Relaxed structures: amorphous SiO2/HfO2 with an oxide layer of 50% Cs and 50% Na

Each slab has the added oxide between SiO2 below and HfO2 above. Learned potentials melted, quenched and relaxed it. DFT then relaxed only its middle, for up to 12 steps.

A slab (Cs4Hf24Na4O100Si24), relaxed in r2SCAN:
156
Lattice="10.5 0 0 0 10.5 0 0 0 30" pbc="T T F"
O 6.931 1.698 5.464
O 6.355 4.455 5.693
O 7.755 9.486 5.688
O 8.863 3.273 5.813
O 6.727 7.056 5.963
Si 7.271 3.165 6.108
O 9.401 7.14 6.051
Si 6.895 0.259 6.265
O 0.881 2.665 6.301
Si 8.002 7.991 6.349
O 5.298 10.439 6.267
O 4.234 6.1 6.378
Si 5.842 5.8 6.508
O 1.516 6.285 6.516
O 3.029 1.208 6.885
Si 10.006 3.238 6.95
O 3.01 3.944 6.908
Si 2.876 5.554 7.101
Si 10.464 6.344 7.057
Si 2.219 2.569 7.22
O 10.113 4.796 7.396
Si 4.367 0.51 7.471
O 7.133 3.147 7.72
O 7.339 0.576 7.824
O 8.03 8.326 7.934
O 6.109 5.636 8.096
O 9.803 2.257 8.268
O 5.075 1.674 8.373
O 4.183 9.731 8.433
O 10.271 7.116 8.481
Si 6.678 1.872 8.591
O 2.779 5.827 8.701
O 1.797 2.549 8.799
Si 8.895 7.682 9.139
O 5.712 7.822 9.438
Si 6.341 6.334 9.523
Si 0.283 2.629 9.663
Si 4.511 8.826 9.7
O 0.663 4.28 9.831
O 7.934 6.523 9.807
Si 1.938 5.23 9.983
O 6.891 1.981 10.168
O 3.149 8.104 10.241
Na 3.376 1.938 10.332
O 9.246 8.759 10.287
O 0.978 1.304 10.509
O 5.61 5.492 10.698
O 3.124 4.383 10.762
O 9.607 2.794 10.89
O 1.322 6.406 10.931
O 4.678 9.68 11.12
Si 4.513 4.638 11.544
Si 6.609 2.441 11.706
Si 3.293 8.907 11.673
O 5.087 3.108 11.761
Si 9.308 8.97 11.893
O 2.208 10.03 11.946
Si 1.009 0.628 11.953
O 7.553 3.69 12.116
Si 9.21 3.619 12.214
O 9.793 5.156 12.269
Si 0.425 6.301 12.275
O 10.118 10.325 12.282
O 10.1 7.692 12.532
O 7.839 9.178 12.527
O 6.693 1.157 12.67
O 4.16 5.396 12.925
O 3.419 7.917 12.906
O 1.25 1.58 13.201
O 1.541 6.091 13.451
O 9.484 2.978 13.648
Si 7.151 10.315 13.566
Si 3.146 6.486 13.681
Cs 7.048 6.521 14.112
O 5.995 9.64 14.388
O 8.368 0.301 14.546
Hf 10.15 1.252 14.518
Cs 3.712 0.992 14.857
O 3.437 6.642 15.198
O 0.758 10.322 15.456
Na 1.724 8.229 15.981
Na 4.944 8.251 16.009
O 10.171 1.962 16.337
Cs 1.21 4.639 16.314
Na 8.136 9.419 16.477
O 6.958 7.653 16.941
O 3.333 2.905 16.969
Cs 7.255 2.601 17.338
Hf 0.27 0.291 17.368
O 10.413 8.721 17.444
O 3.291 8.579 17.475
O 9.054 0.504 18.392
O 1.749 0.94 18.605
O 4.982 1.16 18.732
Hf 3.358 2.263 18.705
O 8.742 6.129 18.778
O 5.146 6.198 18.807
Hf 6.927 7.365 18.811
O 1.633 6.62 18.947
Hf 10.219 7.629 19.092
Hf 3.62 7.713 19.089
O 5.539 8.753 19.419
O 8.375 8.598 19.605
O 3.364 3.984 19.846
O 6.956 3.956 20.011
O 0.02 4.08 19.965
O 0.252 9.215 20.174
O 3.219 9.248 20.331
Hf 5.093 10.478 20.321
Hf 8.831 10.451 20.296
Hf 8.725 4.933 20.402
Hf 5.267 5.024 20.415
Hf 1.644 5.191 20.399
Hf 1.68 0.055 20.498
O 6.976 0.703 20.78
O 10.424 1.13 20.929
O 3.405 1.245 20.876
O 3.47 6.336 20.914
O 6.902 6.345 20.873
O 10.386 6.435 20.918
O 1.679 5.186 22.526
O 5.185 5.188 22.523
O 8.688 5.181 22.524
O 1.684 10.437 22.529
O 5.187 10.437 22.528
O 8.683 10.431 22.526
O 1.685 2.462 22.717
O 5.184 2.463 22.714
O 8.684 2.457 22.72
O 1.685 7.712 22.718
O 5.184 7.714 22.715
O 8.686 7.708 22.717
Hf 3.434 1.346 23.009
Hf 6.933 1.344 23.01
Hf 10.435 1.343 23.009
Hf 3.433 6.598 23.007
Hf 6.934 6.595 23.005
Hf 10.434 6.592 23.01
Hf 1.684 3.93 24.108
Hf 5.185 3.931 24.105
Hf 8.685 3.929 24.109
Hf 1.685 9.179 24.11
Hf 5.185 9.18 24.108
Hf 8.685 9.177 24.108
O 3.435 2.781 24.535
O 6.931 2.781 24.535
O 10.436 2.778 24.535
O 3.433 5.221 24.476
O 6.934 5.222 24.476
O 10.432 5.219 24.485
O 3.436 8.029 24.536
O 6.933 8.029 24.532
O 10.435 8.028 24.536
O 3.435 10.471 24.48
O 6.935 10.471 24.484
O 10.432 10.469 24.48

A slab (Cs4Hf24Na4O100Si24), relaxed in r2SCAN:
156
Lattice="10.5 0 0 0 10.5 0 0 0 30" pbc="T T F"
O 0.493 5.216 5.495
O 2.573 7.153 5.683
O 10.473 7.84 5.938
O 10.097 2.412 6.099
Si 1.056 6.641 6.121
O 5.292 7.533 6.203
O 3.752 9.564 6.235
O 7.954 8.522 6.348
Si 0.107 3.94 6.487
Si 3.743 7.962 6.535
O 7.368 5.939 6.563
O 5.491 1.182 6.702
Si 6.806 7.455 6.819
O 10.063 10.273 6.825
Si 9.496 8.738 6.891
O 2.925 1.389 6.974
Si 4.159 0.345 7.127
O 8.011 1.134 7.235
Si 9.605 1.288 7.207
O 1.523 3.655 7.191
O 6.892 3.44 7.356
O 9.396 4.462 7.425
Si 6.64 1.864 7.633
Si 7.82 4.749 7.588
O 1.114 6.364 7.713
Si 2.595 2.684 7.865
O 3.295 7.754 8.1
O 3.906 3.559 8.184
O 6.683 7.696 8.43
O 9.544 8.254 8.452
O 10.08 1.79 8.701
O 5.128 5.672 8.652
O 4.412 10.347 8.664
Si 2.109 6.927 8.845
O 7.615 5.301 9.107
O 6.284 1.548 9.198
O 2.072 2.208 9.301
Si 4.027 4.717 9.305
Si 6.416 6.373 9.315
O 2.651 5.55 9.505
O 0.743 10.213 9.588
Si 0.729 1.333 9.754
Si 10.44 8.77 9.818
Si 5.218 0.517 9.914
O 1.255 7.75 9.903
O 4.403 1.503 10.881
O 4.47 4.7 10.9
O 6.292 6.563 10.909
O 5.655 9.702 10.851
O 0.329 1.816 11.223
O 9.627 8.659 11.153
O 3.994 7.542 11.325
Si 4.854 6.142 11.597
Si 4.603 8.989 11.931
Na 7.572 7.967 12.153
Cs 1.118 5.903 12.301
O 3.539 10.107 12.377
Si 3.926 1.288 12.455
O 2.537 2.118 12.628
Cs 7.458 3.74 12.659
Si 0.93 1.744 12.776
O 5.005 5.881 13.163
O 5.445 8.444 13.231
Na 10.049 9.084 13.319
O 8.463 6.548 13.446
O 0.758 0.351 13.452
O 5.043 1.578 13.516
O 0.138 3.051 13.45
Si 4.705 7.212 14.143
O 3.165 7.423 14.309
Na 2.425 9.676 14.511
O 10.226 5.18 14.945
Si 9.096 6.415 14.9
Si 0.036 3.564 15.029
O 9.921 7.789 15.258
Cs 7.178 0.739 15.439
O 5.536 6.941 15.472
O 1.405 3.072 15.751
O 9.431 2.859 15.954
O 10.125 0.293 16.079
O 7.971 6.175 16.116
Cs 4.26 3.408 16.514
Na 2.391 6.752 16.452
Si 6.664 7.027 16.644
O 1.98 9.023 16.602
Hf 10.485 9.026 16.752
O 7.079 8.542 16.977
Hf 0.387 1.857 17.149
O 6.804 3.42 17.916
O 6.06 6.318 17.979
O 0.729 7.379 18.162
O 1.068 0.185 18.331
O 6.156 0.283 18.412
O 9.413 9.227 18.44
O 3.627 7.46 18.465
O 9.483 1.878 18.629
O 1.336 3.293 18.58
Hf 2.197 8.801 18.661
O 9.494 5.165 18.757
Hf 7.471 5.053 18.938
Hf 7.429 9.043 18.953
Hf 7.377 1.902 19.096
O 3.734 1.921 19.453
O 8.206 7.194 19.527
O 3.618 5.064 19.822
Hf 10.165 6.892 19.78
Hf 10.225 0.092 19.926
Hf 10.139 3.584 19.923
Hf 4.741 6.7 19.928
O 8.224 0.127 19.993
Hf 4.807 0.293 20.015
O 3.251 9.658 20.025
Hf 2.681 3.378 20.094
O 8.16 3.495 20.104
O 5.899 8.743 20.324
O 0.682 8.764 20.404
O 0.771 5.223 20.545
O 6.237 5.449 20.464
O 6.122 1.778 20.597
O 0.776 1.875 20.591
O 10.006 3.544 22.147
O 10.003 7.043 22.148
O 4.754 0.046 22.155
O 10.005 0.043 22.151
O 4.754 3.55 22.158
O 4.754 7.046 22.158
O 7.284 0.042 22.342
O 7.285 3.542 22.343
O 7.281 7.04 22.35
O 2.034 0.042 22.355
O 2.036 3.541 22.352
O 2.035 7.044 22.353
Hf 0.922 1.792 22.637
Hf 6.169 1.792 22.633
Hf 0.922 5.292 22.633
Hf 6.167 5.29 22.641
Hf 0.921 8.791 22.636
Hf 6.169 8.792 22.635
Hf 3.508 0.042 23.743
Hf 8.755 0.04 23.734
Hf 3.507 3.542 23.744
Hf 8.757 3.539 23.732
Hf 3.507 7.042 23.745
Hf 8.758 7.039 23.734
O 4.804 1.795 24.11
O 10.053 1.795 24.108
O 4.804 5.293 24.119
O 10.053 5.289 24.105
O 4.806 8.795 24.114
O 10.054 8.788 24.108
O 2.362 1.792 24.169
O 7.611 1.79 24.156
O 2.361 5.293 24.164
O 7.612 5.288 24.162
O 2.363 8.793 24.168
O 7.613 8.793 24.157

A slab (Cs4Hf24Na4O100Si24), relaxed in r2SCAN:
156
Lattice="10.5 0 0 0 10.5 0 0 0 29" pbc="T T F"
O 1.396 0.926 5.082
O 4.021 1.155 5.124
O 2.792 8.955 5.129
O 6.609 2.054 5.278
O 0.823 3.657 5.388
Si 2.76 0.124 5.543
O 9.337 1.757 5.53
O 4.261 6.503 5.58
O 4.731 3.863 5.653
Si 0.438 2.083 5.773
Si 5.057 2.26 5.81
O 1.676 6.366 5.977
Si 2.963 7.455 5.96
O 9.622 5.495 6.189
Si 7.914 2.068 6.283
Si 0.707 5.04 6.326
Si 5.08 5.308 6.378
O 6.716 5.609 6.39
O 8.079 3.522 6.987
Si 8.201 5.135 6.959
O 2.84 0.066 7.162
O 0.707 1.94 7.355
O 5.08 1.998 7.423
O 3.342 8.028 7.437
O 7.493 1.018 7.474
O 5.368 9.921 7.737
O 1.086 4.467 7.839
O 4.499 5.243 7.907
Si 3.788 9.513 7.93
Si 6.01 0.874 8.152
O 8.447 5.785 8.416
Si 0.792 3.009 8.557
Na 2.026 7.276 9.371
O 9.96 2.807 9.454
Si 4.8 5.066 9.46
O 3.226 9.336 9.474
O 1.947 2.709 9.592
O 6.347 1.101 9.708
O 6.374 5.037 9.731
Si 7.547 6.117 9.706
O 7.003 7.674 9.723
O 4.286 3.625 9.794
O 3.887 1.113 10.102
O 4.001 6.257 10.235
O 10.157 0.195 10.292
Si 3.294 2.564 10.428
Si 9.811 1.759 10.713
Si 3.424 10.249 10.842
Si 6.743 1.538 11.24
O 8.3 1.994 11.216
O 8.244 6.275 11.185
O 0.786 8.244 11.181
Si 7.608 7.827 11.268
O 8.765 8.886 11.409
Si 10.233 9.501 11.434
O 1.747 5.749 11.468
Si 3.373 6.024 11.745
O 4.526 9.54 11.715
O 2.172 0.163 11.751
O 5.858 2.763 11.825
O 0.349 2.081 11.919
O 3.242 2.801 12.016
O 6.673 0.269 12.226
Si 1.327 7.158 12.354
O 6.512 8.098 12.386
O 4.396 5.018 12.452
O 2.999 7.398 12.559
Si 1.136 0.908 12.828
Si 4.623 3.376 12.77
Si 5.742 9.534 12.81
O 0.001 10.192 12.864
O 0.452 7.018 13.623
O 1.564 1.435 14.225
Cs 10.487 4.097 14.192
O 4.817 3.124 14.277
O 5.489 9.551 14.336
Cs 8.131 7.717 15.074
Cs 7.111 1.551 15.223
Cs 4.32 6.922 15.317
Na 3.19 2.559 15.636
Na 0.904 6.797 15.946
Na 0.169 1.038 15.969
O 2.041 4.716 15.992
O 9.044 10.018 16.088
O 10.185 2.934 17.571
O 0.853 8.209 17.638
O 3.95 3.31 17.739
O 7.28 5.794 17.847
O 7.068 8.57 17.756
O 3.734 0.544 17.886
O 7.081 0.588 17.917
O 7.223 3.306 17.85
Hf 2.198 4.621 17.907
O 0.187 5.593 17.901
O 3.924 5.825 17.904
O 3.803 8.543 17.855
O 0.338 0.302 18.036
Hf 8.806 9.882 17.969
Hf 8.975 4.423 18.324
Hf 5.56 4.489 18.339
Hf 5.457 9.755 18.341
Hf 2.069 9.678 18.374
O 1.903 3.034 19.21
O 9.114 8.271 19.242
Hf 0.181 1.882 19.321
Hf 0.343 7.117 19.311
Hf 7.314 7.201 19.343
Hf 7.237 1.94 19.446
Hf 3.706 1.955 19.357
Hf 3.786 7.183 19.445
O 2.073 5.833 19.746
O 5.534 8.339 19.749
O 8.928 0.6 19.778
O 5.487 3.093 19.753
O 8.981 3.125 19.814
O 2.054 0.614 19.898
O 5.465 0.577 19.881
O 5.563 5.823 19.868
O 8.997 5.839 19.864
O 2.065 8.368 19.853
O 0.262 1.741 21.524
O 3.771 1.741 21.526
O 7.261 1.742 21.527
O 0.266 6.992 21.524
O 3.769 6.99 21.525
O 7.263 6.992 21.525
O 0.266 4.461 21.713
O 3.768 4.46 21.715
O 7.27 4.462 21.717
O 0.262 9.713 21.727
O 3.765 9.712 21.724
O 7.26 9.711 21.726
Hf 2.013 0.323 22.008
Hf 5.513 0.328 22.013
Hf 9.01 0.325 22.01
Hf 2.017 5.575 22.002
Hf 5.518 5.578 22.002
Hf 9.017 5.576 22.003
Hf 0.264 2.989 23.107
Hf 3.766 2.989 23.109
Hf 7.266 2.99 23.111
Hf 0.262 8.235 23.113
Hf 3.764 8.236 23.113
Hf 7.26 8.236 23.114
O 2.014 1.689 23.48
O 5.514 1.693 23.49
O 9.011 1.69 23.483
O 2.015 4.131 23.527
O 5.516 4.136 23.528
O 9.018 4.134 23.533
O 2.013 6.936 23.48
O 5.515 6.938 23.484
O 9.014 6.938 23.482
O 2.013 9.379 23.536
O 5.511 9.383 23.542
O 9.01 9.38 23.538

A slab (Cs4Hf24Na4O100Si24), relaxed in r2SCAN:
156
Lattice="10.5 0 0 0 10.5 0 0 0 29" pbc="T T F"
O 1.267 0.123 5.131
O 0.49 7.967 5.236
O 6.557 0.323 5.326
O 2.345 2.781 5.303
O 3.813 0.568 5.443
O 9.202 10.196 5.372
O 9.549 5.747 5.624
O 5.148 8.707 5.732
Si 0.176 9.542 5.703
Si 2.338 1.19 5.761
O 1.743 5.409 5.788
O 7.135 4.186 5.949
O 4.388 4.452 6.016
Si 0.481 6.482 6.021
O 7.004 6.656 6.045
Si 5.132 10.328 5.988
Si 2.765 4.144 6.158
Si 8.097 5.47 6.325
Si 7.849 10.387 6.256
Si 6.256 7.944 6.663
Si 5.749 4.013 6.84
O 7.51 8.94 6.927
O 1.971 1.234 7.344
O 0.181 9.492 7.317
O 5.652 2.505 7.394
O 7.8 0.941 7.518
O 5.297 0.058 7.614
O 0.517 6.892 7.595
O 2.685 3.723 7.729
O 8.501 5.274 7.9
O 5.387 7.601 7.994
Si 6.307 1.23 8.165
O 5.978 4.854 8.23
Si 0.326 8.301 8.386
Si 2.272 2.344 8.474
Si 5.718 6.325 8.983
O 9.345 7.875 9.004
Si 8.675 6.389 9.172
O 3.626 2.072 9.392
Na 9.498 3.324 9.434
O 1.448 8.641 9.439
O 1.001 2.126 9.515
O 6.751 1.549 9.685
O 7.152 6.623 9.676
O 4.509 6.345 10.059
O 9.525 5.523 10.215
O 1.699 5.456 10.401
O 9.345 1.192 10.543
O 4.628 10.361 10.572
Si 3.818 1.256 10.806
Si 7.788 0.956 10.861
Na 3.477 4.271 10.869
Si 0.666 1.227 11.008
O 7.233 9.913 11.047
Si 1.299 8.601 11.069
Si 0.386 5.82 11.152
O 2.358 1.079 11.381
O 0.588 10.043 11.404
Si 4.082 7.13 11.466
O 2.823 8.176 11.525
O 0.296 7.431 11.574
Si 5.707 9.648 11.576
O 5.381 8.093 11.776
O 4.702 2.154 11.863
O 7.288 1.754 12.216
O 0.386 2.325 12.197
O 10.486 4.934 12.456
O 4.087 5.922 12.522
O 2.404 4.01 12.92
Si 5.812 1.592 12.958
O 5.554 10.442 13.007
Si 0.802 3.663 13.111
Si 3.141 5.247 13.769
Cs 1.841 0.603 14.43
O 5.764 2.123 14.436
O 2.313 6.417 14.388
O 0.444 3.436 14.61
O 4.16 4.555 14.819
Cs 8.701 2.124 15.013
Cs 10.199 6.688 14.967
Cs 5.337 7.203 15.288
Na 5.253 0.266 16.127
Hf 5.044 3.318 16.13
O 3.603 1.798 16.331
O 6.788 4.407 16.265
Na 2.294 4.838 17.43
O 6.188 2.114 17.512
O 8.997 6.555 17.621
O 3.866 9.778 17.638
O 1.187 2.68 17.733
O 1.164 6.853 17.672
O 1.354 9.996 17.713
O 9.085 9.979 17.699
O 8.745 2.941 17.826
O 3.844 6.633 17.832
O 6.569 6.717 17.816
O 6.593 9.87 17.769
Hf 7.788 4.908 17.936
Hf 2.523 1.183 17.957
O 4.292 3.873 17.972
Hf 7.909 1.113 18.24
Hf 2.602 8.198 18.211
Hf 7.948 8.266 18.245
Hf 5.205 6.606 19.247
O 4.043 1.253 19.344
Hf 5.31 2.817 19.263
Hf 10.464 3.037 19.262
Hf 0.026 6.427 19.251
Hf 5.151 9.943 19.268
Hf 0.028 10.007 19.304
O 9.28 4.776 19.396
O 9.355 1.203 19.614
O 6.411 4.687 19.566
O 9.353 8.232 19.608
O 1.27 4.741 19.741
O 4.053 8.281 19.712
O 1.369 1.141 19.787
O 6.615 1.157 19.805
O 1.359 8.278 19.806
O 6.575 8.256 19.78
O 0.168 2.968 21.422
O 5.415 2.974 21.427
O 0.16 6.472 21.425
O 5.412 6.468 21.412
O 0.162 9.963 21.427
O 5.415 9.963 21.42
O 2.692 2.966 21.621
O 7.941 2.97 21.615
O 2.686 6.468 21.614
O 7.939 6.471 21.624
O 2.689 9.966 21.615
O 7.94 9.971 21.628
Hf 1.577 1.216 21.907
Hf 6.828 1.22 21.911
Hf 1.576 4.717 21.905
Hf 6.825 4.721 21.905
Hf 1.571 8.217 21.909
Hf 6.827 8.219 21.906
Hf 4.161 2.967 23.01
Hf 9.412 2.97 23.004
Hf 4.162 6.467 22.997
Hf 9.41 6.469 23.013
Hf 4.161 9.965 23.003
Hf 9.413 9.969 23.014
O 0.205 1.219 23.377
O 3.014 1.215 23.434
O 5.454 1.217 23.378
O 8.265 1.226 23.439
O 0.205 4.721 23.377
O 3.014 4.719 23.431
O 5.455 4.724 23.378
O 8.263 4.718 23.434
O 0.204 8.22 23.387
O 3.014 8.217 23.43
O 5.454 8.214 23.373
O 8.262 8.22 23.439

A slab (Cs4Hf24Na4O100Si24), relaxed in r2SCAN:
156
Lattice="10.5 0 0 0 10.5 0 0 0 30" pbc="T T F"
O 7.506 3.908 5.47
O 10.264 2.8 5.747
O 5.923 6.235 5.66
Si 6.281 4.722 6.231
Si 8.931 3.667 6.256
O 4.933 3.802 6.303
O 3.517 6.931 6.289
O 5.306 8.948 6.302
O 1.143 0.468 6.377
O 2.437 2.69 6.384
Si 5.055 7.336 6.525
O 4.754 1.205 6.595
O 9.44 5.187 6.566
Si 0.943 2.064 6.663
O 1.452 8.335 6.784
Si 3.985 2.627 6.932
O 1.377 5.684 7.108
Si 2.263 7.018 7.292
Si 4.836 10.209 7.26
Si 1.723 9.815 7.362
O 8.547 2.899 7.639
O 6.855 5.044 7.72
O 3.308 9.922 7.687
Si 10.419 5.594 7.787
O 5.298 7.05 8.112
O 0.447 2.175 8.232
O 3.798 2.827 8.537
O 10.167 6.987 8.564
O 5.816 10.239 8.566
Si 6.586 6.3 8.705
Si 9.658 3 8.817
O 7.691 7.498 8.77
O 1.031 9.946 8.784
O 2.628 7.058 8.872
O 10.247 4.505 8.969
Si 9.072 7.55 9.63
Si 5.455 0.126 10.086
Si 4.07 2.688 10.131
O 6.479 5.618 10.145
O 5.374 1.738 10.198
O 9.643 8.964 10.194
Si 0.719 9.369 10.248
O 9.045 2.634 10.279
O 3.949 10.077 10.432
Si 2.711 7.043 10.469
O 2.845 1.883 10.862
O 8.802 6.634 10.944
O 1.554 8.115 10.852
O 4.211 4.017 11.008
O 4.222 7.411 10.977
O 6.594 10.094 11.112
O 2.293 5.682 11.218
O 1.256 0.018 11.257
Si 2.862 0.34 11.377
Si 7.448 5.872 11.415
Si 8.379 2.921 11.77
O 7.913 4.456 12.003
O 7.106 1.982 12.069
Si 3.263 4.736 12.181
O 6.564 6.829 12.386
Si 4.947 7.119 12.417
Si 7.047 0.405 12.474
Na 1.155 2.346 12.473
O 3.333 0.105 12.884
O 9.45 2.54 12.911
O 8.522 0.055 13.04
O 4.261 5.774 12.989
O 2.482 3.86 13.203
O 4.667 8.35 13.4
O 5.887 0.16 13.565
Si 9.501 1.15 13.885
Si 4.455 9.912 13.89
O 0.523 0.798 13.982
Cs 0.981 8.62 14.398
O 8.8 1.383 15.316
O 3.973 9.99 15.365
Na 2.253 3.52 15.463
Cs 3.831 6.712 16.192
Cs 5.992 1.674 16.269
Cs 7.84 6.509 16.543
Na 2.547 0.665 16.625
O 4.051 3.789 16.722
O 0.574 10.042 16.781
Hf 9.935 1.188 17.01
O 0.751 2.674 17.127
O 8.615 2.232 18.234
O 9.716 7.646 18.303
O 5.437 7.723 18.411
O 6.098 5.127 18.532
O 2.305 5.232 18.495
O 2.441 7.936 18.521
Hf 4.185 4.043 18.614
O 5.643 10.411 18.615
O 9.466 10.417 18.597
O 9.392 4.829 18.706
Na 7.558 9.107 18.713
O 2.437 10.44 18.707
Hf 0.599 9.04 18.759
Hf 0.807 3.885 18.887
O 5.655 2.675 19.082
Hf 4.109 9.108 19.094
Hf 7.547 3.756 19.194
O 2.752 2.793 19.329
O 0.388 2.312 20.066
Hf 9.415 6.507 20.06
Hf 5.886 6.574 20.087
O 7.668 7.472 20.128
Hf 5.987 1.035 20.216
Hf 2.172 1.138 20.246
Hf 9.214 1.117 20.212
Hf 2.379 6.548 20.152
O 0.642 7.647 20.376
O 4.136 5.194 20.49
O 7.658 2.379 20.623
O 0.726 5.093 20.598
O 4.104 7.787 20.59
O 0.562 10.325 20.609
O 4.096 0.135 20.675
O 7.624 5.07 20.683
O 7.599 10.353 20.657
O 2.365 1.039 22.313
O 5.865 1.043 22.313
O 9.366 1.038 22.314
O 2.364 6.287 22.297
O 5.861 6.291 22.296
O 9.367 6.287 22.3
O 2.365 3.757 22.497
O 5.866 3.762 22.5
O 9.368 3.757 22.495
O 2.364 9.012 22.504
O 5.866 9.015 22.508
O 9.364 9.011 22.504
Hf 0.617 4.874 22.779
Hf 4.114 4.873 22.778
Hf 7.618 4.873 22.776
Hf 0.615 10.126 22.796
Hf 4.115 10.126 22.795
Hf 7.616 10.127 22.797
Hf 2.365 2.289 23.895
Hf 5.867 2.291 23.895
Hf 9.367 2.291 23.894
Hf 2.364 7.533 23.886
Hf 5.864 7.534 23.886
Hf 9.364 7.535 23.887
O 7.613 6.239 24.25
O 0.618 0.992 24.272
O 4.116 0.992 24.27
O 7.616 0.994 24.272
O 0.615 3.436 24.313
O 4.114 3.434 24.311
O 7.618 3.436 24.31
O 0.618 6.237 24.256
O 4.113 6.236 24.254
O 0.613 8.679 24.317
O 4.113 8.678 24.315
O 7.615 8.679 24.319

A slab (Cs4Hf24Na4O100Si24), relaxed in r2SCAN:
156
Lattice="10.5 0 0 0 10.5 0 0 0 29" pbc="T T F"
O 0.204 5.249 5.039
O 2.096 7.242 5.172
O 9.776 2.42 5.294
O 7.091 1.838 5.439
O 10 7.893 5.394
O 7.37 8.236 5.377
O 4.869 7.239 5.508
O 8.949 10.359 5.503
Si 0.604 6.722 5.659
Si 8.625 1.405 5.925
Si 10.411 3.842 5.876
O 4.255 3.054 6.044
Si 3.409 7.758 6.017
Si 8.78 8.806 5.976
O 3.461 9.398 6.041
Si 6.324 7.329 6.23
Si 5.748 2.313 6.327
O 7.015 5.874 6.419
O 1.421 3.504 6.459
O 5.224 0.851 6.848
O 9.135 4.276 6.788
O 2.651 1.291 7.035
Si 2.862 2.906 6.965
Si 3.783 0.12 7.072
O 6.499 3.457 7.199
Si 7.624 4.631 7.243
O 0.657 6.54 7.277
O 3.221 7.095 7.495
O 8.755 1.414 7.569
O 8.639 8.682 7.624
O 6.136 8.044 7.693
Si 1.826 6.92 8.318
O 3.176 3.6 8.424
O 3.758 9.966 8.533
Si 7.291 8.768 8.583
O 7.843 4.937 8.806
O 7.026 10.352 8.831
Si 8.21 0.952 9.033
O 1.644 8.372 9.063
O 2.034 5.796 9.43
O 7.582 2.312 9.633
Si 2.647 9.523 9.676
Si 2.713 4.374 9.756
O 7.436 7.91 9.934
Si 7.973 3.848 9.988
O 9.159 0.234 10.144
O 1.792 0.295 10.233
O 1.571 3.472 10.393
O 9.484 3.934 10.492
O 3.913 4.529 10.837
O 3.551 9.01 10.888
O 6.89 4.221 11.101
Si 0.279 3.509 11.338
Cs 5.143 1.274 11.481
Si 7.272 7.945 11.549
Si 1.313 0.753 11.762
O 0.177 1.969 11.764
Si 9.171 10.344 11.76
O 5.857 8.577 11.943
O 3.871 6.822 12.095
O 8.505 8.865 12.066
Si 4.225 8.403 12.249
O 0.219 10.078 12.231
Si 3.998 5.262 12.311
O 7.469 6.501 12.28
Si 6.966 4.962 12.531
O 8.303 0.897 12.602
O 0.376 4.532 12.56
O 2.492 1.109 12.72
O 5.414 4.91 13.033
O 2.854 4.661 13.274
O 7.885 4.131 13.529
O 3.861 9.081 13.594
Si 1.319 4.97 13.83
Na 9.682 7.828 13.967
Hf 8.36 2.237 14.12
O 0.983 6.452 14.303
Na 3.051 2.567 14.393
Na 2.205 10.181 14.579
O 1.083 4.032 15.105
O 7.04 1.673 15.31
O 9.643 2.169 15.519
O 2.184 1.385 16.011
O 9.312 6.93 15.99
Cs 5.576 9.345 15.969
Cs 6.782 5.274 16.163
O 8.654 9.878 16.29
Hf 0.631 6.044 16.417
O 2.661 5.706 16.63
Hf 0.932 2.606 16.725
Hf 8.242 1.281 17.09
Hf 9.029 8.299 17.447
O 0.727 7.722 17.591
O 10.476 4.604 17.656
O 10.254 1.483 17.949
O 7.669 3.104 17.885
O 6.56 0.562 18.006
O 7.241 7.54 18.051
O 2.134 3.309 18.228
O 5.074 4.315 18.342
Hf 3.211 4.943 18.313
O 8.796 9.947 18.97
O 2.816 6.673 19.242
Cs 3.466 1.01 19.319
O 9.474 7.396 19.322
Hf 6.674 3.806 19.473
Hf 0.975 7.41 19.616
Hf 10.137 3.947 19.68
O 8.418 4.947 19.781
Hf 7.125 0.362 19.855
Hf 10.238 0.58 19.854
Na 4.648 7.587 19.869
Hf 7.63 7.082 19.964
O 8.623 1.767 20.085
O 6.051 2.085 20.338
O 0.715 5.47 20.321
O 6.155 5.752 20.328
O 0.922 9.318 20.269
O 0.747 2.244 20.367
O 6.51 8.952 20.364
O 4.696 0.36 22.009
O 9.947 0.361 22.008
O 4.696 3.861 22.011
O 9.947 3.86 22.005
O 4.697 7.359 22.007
O 9.946 7.366 22.007
O 1.975 0.365 22.202
O 7.225 0.358 22.207
O 1.975 3.863 22.204
O 7.223 3.857 22.204
O 1.974 7.366 22.199
O 7.224 7.362 22.206
Hf 0.861 2.114 22.49
Hf 6.109 2.107 22.494
Hf 0.861 5.615 22.488
Hf 6.11 5.609 22.492
Hf 0.858 9.115 22.488
Hf 6.11 9.11 22.493
Hf 3.444 0.361 23.594
Hf 8.698 0.359 23.596
Hf 3.446 3.862 23.595
Hf 8.697 3.859 23.591
Hf 3.444 7.363 23.591
Hf 8.697 7.362 23.593
O 2.299 2.114 24.019
O 4.741 2.11 23.967
O 7.55 2.11 24.021
O 9.992 2.113 23.964
O 2.3 5.615 24.014
O 4.743 5.614 23.967
O 7.552 5.609 24.016
O 9.993 5.614 23.961
O 2.294 9.114 24.018
O 4.735 9.11 23.961
O 7.545 9.111 24.026
O 9.988 9.115 23.963
